Relaxed structures: I4/mmm NbPd3(112) on P-6m2 WC(10-10)

3 cells of NbPd3(112) on 10 of WC(10-10), with [1-10] along [0001]; the film is strained by +2.8% and −0.3% in the plane and −0.7% along its normal. The learned potential PET-MAD placed the film on the substrate, for up to three pairs of terminations. DFT then relaxed up to 6 Å on each side of the interface, with the rest of the substrate held and the rest of the film rigid, and the same atoms of each slab alone.

The interface (50 C, 18 Nb, 54 Pd and 50 W atoms), relaxed in r2SCAN+rVV10:
172
Lattice="5.6658 0 0 0 14.5245 0 0 0 38.4" pbc="T T F"
W 2.83 0 7.253
W 5.663 0 7.253
W 2.83 2.905 7.253
W 5.663 2.905 7.253
W 2.83 5.809 7.253
W 5.663 5.809 7.253
W 2.83 8.714 7.253
W 5.663 8.714 7.253
W 2.83 11.619 7.253
W 5.663 11.619 7.253
C 1.413 1.452 7.98
C 4.246 1.452 7.98
C 1.413 4.357 7.98
C 4.246 4.357 7.98
C 1.413 7.262 7.98
C 4.246 7.262 7.98
C 1.413 10.167 7.98
C 4.246 10.167 7.98
C 1.413 13.072 7.98
C 4.246 13.072 7.98
W 2.831 1.452 9.684
W 5.664 1.452 9.684
W 2.831 4.357 9.684
W 5.664 4.357 9.684
W 2.831 7.262 9.684
W 5.664 7.262 9.684
W 2.831 10.167 9.684
W 5.664 10.167 9.684
W 2.831 13.072 9.684
W 5.664 13.072 9.684
C 1.411 0 10.54
C 4.244 0 10.54
C 1.411 2.905 10.54
C 4.244 2.905 10.54
C 1.411 5.81 10.54
C 4.244 5.81 10.54
C 1.411 8.715 10.54
C 4.244 8.715 10.54
C 1.411 11.62 10.54
C 4.244 11.62 10.54
W 0 0 12.214
W 2.833 0 12.214
W 0 2.905 12.214
W 2.833 2.905 12.214
W 0 5.81 12.214
W 2.833 5.81 12.214
W 0 8.715 12.214
W 2.833 8.715 12.214
W 0 11.62 12.214
W 2.833 11.62 12.214
C 1.416 1.452 13.053
C 4.249 1.452 13.053
C 1.416 4.357 13.053
C 4.249 4.357 13.053
C 1.416 7.262 13.053
C 4.249 7.262 13.053
C 1.416 10.167 13.053
C 4.249 10.167 13.053
C 1.416 13.072 13.053
C 4.249 13.072 13.053
W 0 1.444 14.736
W 2.833 1.445 14.736
W 0 4.356 14.709
W 2.833 4.357 14.713
W 0 7.271 14.734
W 2.833 7.271 14.738
W 0 10.158 14.725
W 2.833 10.161 14.74
W 0 13.081 14.722
W 2.833 13.074 14.734
C 1.423 5.819 15.545
C 4.243 5.819 15.545
C 1.432 11.618 15.537
C 4.234 11.618 15.537
C 1.421 -0.001 15.595
C 4.245 -0.001 15.595
C 1.421 2.898 15.553
C 4.245 2.898 15.553
C 1.418 8.715 15.603
C 4.248 8.715 15.603
W 0 2.929 17.223
W 2.833 2.912 17.229
W 0 5.797 17.202
W 2.833 5.813 17.225
W 0 11.617 17.163
W 2.833 11.615 17.247
W 0 8.718 17.291
W 2.833 8.719 17.305
W 0 14.507 17.285
W 2.833 14.516 17.292
C 1.432 4.363 17.822
C 4.235 4.363 17.822
C 1.392 10.193 18.023
C 4.274 10.193 18.023
C 1.397 13.043 17.962
C 4.269 13.043 17.962
C 1.396 1.488 18.087
C 4.271 1.488 18.087
C 1.386 7.221 18.094
C 4.28 7.221 18.094
Nb 0 1.709 19.828
Pd 2.833 1.697 19.788
Pd 1.362 4.25 19.834
Pd 4.305 4.25 19.834
Pd 2.834 6.693 19.831
Nb 0.001 6.789 19.834
Nb 0.001 11.476 19.775
Pd 1.425 9.149 19.894
Pd 4.243 9.149 19.894
Pd 1.38 13.857 19.907
Pd 4.287 13.857 19.907
Pd 2.834 11.511 20.031
Pd 0.001 0.234 22.12
Nb 2.834 0.26 22.14
Pd 1.423 2.687 22.092
Pd 4.244 2.688 22.092
Pd 0.001 5.067 22.083
Nb 2.834 5.135 22.052
Pd 1.416 7.549 22.122
Pd 4.252 7.549 22.122
Pd 0.001 9.934 22.157
Nb 2.834 9.956 22.171
Pd 1.395 12.373 22.184
Pd 4.273 12.373 22.184
Nb 0.001 3.525 24.343
Pd 1.418 5.929 24.337
Pd 4.25 5.929 24.336
Pd 1.416 1.105 24.354
Pd 4.252 1.105 24.354
Pd 2.834 3.514 24.356
Pd 2.834 8.337 24.382
Nb 0.001 8.354 24.362
Pd 1.422 10.771 24.384
Pd 4.246 10.771 24.384
Nb 0.001 13.203 24.392
Pd 2.834 13.206 24.384
Pd 0.001 1.952 26.598
Nb 2.834 1.951 26.598
Pd 1.417 4.372 26.6
Pd 4.251 4.372 26.599
Pd 0.001 6.794 26.598
Nb 2.834 6.793 26.598
Pd 1.417 9.214 26.6
Pd 4.251 9.214 26.599
Pd 0.001 11.635 26.598
Nb 2.834 11.634 26.598
Pd 1.417 14.055 26.6
Pd 4.251 14.055 26.599
Pd 2.832 0.397 28.842
Pd 1.42 2.795 28.83
Pd 4.25 2.796 28.83
Pd 2.832 5.239 28.842
Pd 1.42 7.636 28.83
Pd 4.25 7.638 28.83
Pd 2.832 10.08 28.842
Pd 1.42 12.477 28.83
Pd 4.25 12.479 28.83
Nb 0.001 0.354 28.933
Nb 0.001 5.195 28.933
Nb 0.001 10.037 28.933
Nb 2.834 3.677 30.903
Nb 2.834 8.518 30.903
Nb 2.834 13.36 30.903
Pd 1.418 1.175 31.077
Pd 4.25 1.173 31.076
Pd 0 3.645 31.117
Pd 1.418 6.016 31.077
Pd 4.25 6.015 31.076
Pd 0 8.487 31.117
Pd 1.418 10.857 31.077
Pd 4.25 10.857 31.076
Pd 0 13.328 31.117

The strained slab of I4/mmm NbPd3(112) alone (18 Nb and 54 Pd atoms), relaxed in r2SCAN+rVV10:
72
Lattice="5.6658 0 0 0 14.5245 0 0 0 25.6" pbc="T T F"
Pd 2.835 1.804 7.144
Pd 2.837 6.645 7.144
Pd 2.834 11.487 7.144
Pd 1.439 4.281 7.206
Pd 4.232 4.28 7.206
Pd 1.44 9.121 7.206
Pd 4.233 9.123 7.206
Pd 1.439 13.964 7.207
Pd 4.232 13.964 7.205
Nb 0.003 1.827 7.387
Nb 0.003 6.668 7.387
Nb 0.003 11.51 7.387
Nb 2.836 0.276 9.345
Nb 2.836 5.117 9.345
Nb 2.836 9.959 9.345
Pd 0.002 0.235 9.437
Pd 0.002 5.077 9.437
Pd 0.003 9.918 9.437
Pd 1.426 2.663 9.456
Pd 4.245 2.663 9.456
Pd 1.426 7.504 9.456
Pd 4.245 7.505 9.456
Pd 1.426 12.346 9.456
Pd 4.245 12.346 9.456
Pd 1.428 1.091 11.679
Pd 4.242 1.091 11.679
Nb 0.003 3.509 11.712
Pd 2.835 3.522 11.687
Pd 1.428 5.932 11.679
Pd 4.242 5.933 11.679
Nb 0.003 8.351 11.712
Pd 2.835 8.363 11.687
Pd 1.428 10.774 11.679
Pd 4.242 10.774 11.678
Nb 0.002 13.192 11.712
Pd 2.835 13.205 11.687
Pd 0.001 1.956 13.913
Nb 2.834 1.955 13.913
Pd 1.418 4.376 13.915
Pd 4.252 4.376 13.914
Pd 0.001 6.797 13.913
Nb 2.834 6.796 13.913
Pd 1.418 9.217 13.915
Pd 4.252 9.217 13.914
Pd 0.001 11.639 13.913
Nb 2.834 11.638 13.913
Pd 1.418 14.059 13.915
Pd 4.252 14.059 13.914
Pd 1.421 2.798 16.145
Pd 4.25 2.8 16.145
Pd 1.421 7.639 16.145
Pd 4.25 7.641 16.145
Pd 1.421 12.481 16.145
Pd 4.25 12.483 16.145
Nb 0.001 0.357 16.248
Pd 2.833 0.401 16.157
Nb 0.001 5.199 16.248
Pd 2.833 5.242 16.157
Nb 0.001 10.04 16.248
Pd 2.833 10.084 16.157
Nb 2.835 3.68 18.218
Nb 2.835 8.522 18.218
Nb 2.835 13.363 18.218
Pd 1.419 1.178 18.392
Pd 4.251 1.177 18.391
Pd 0.001 3.649 18.432
Pd 1.419 6.019 18.392
Pd 4.251 6.019 18.391
Pd 0.001 8.49 18.432
Pd 1.419 10.861 18.392
Pd 4.251 10.86 18.391
Pd 0.001 13.332 18.432
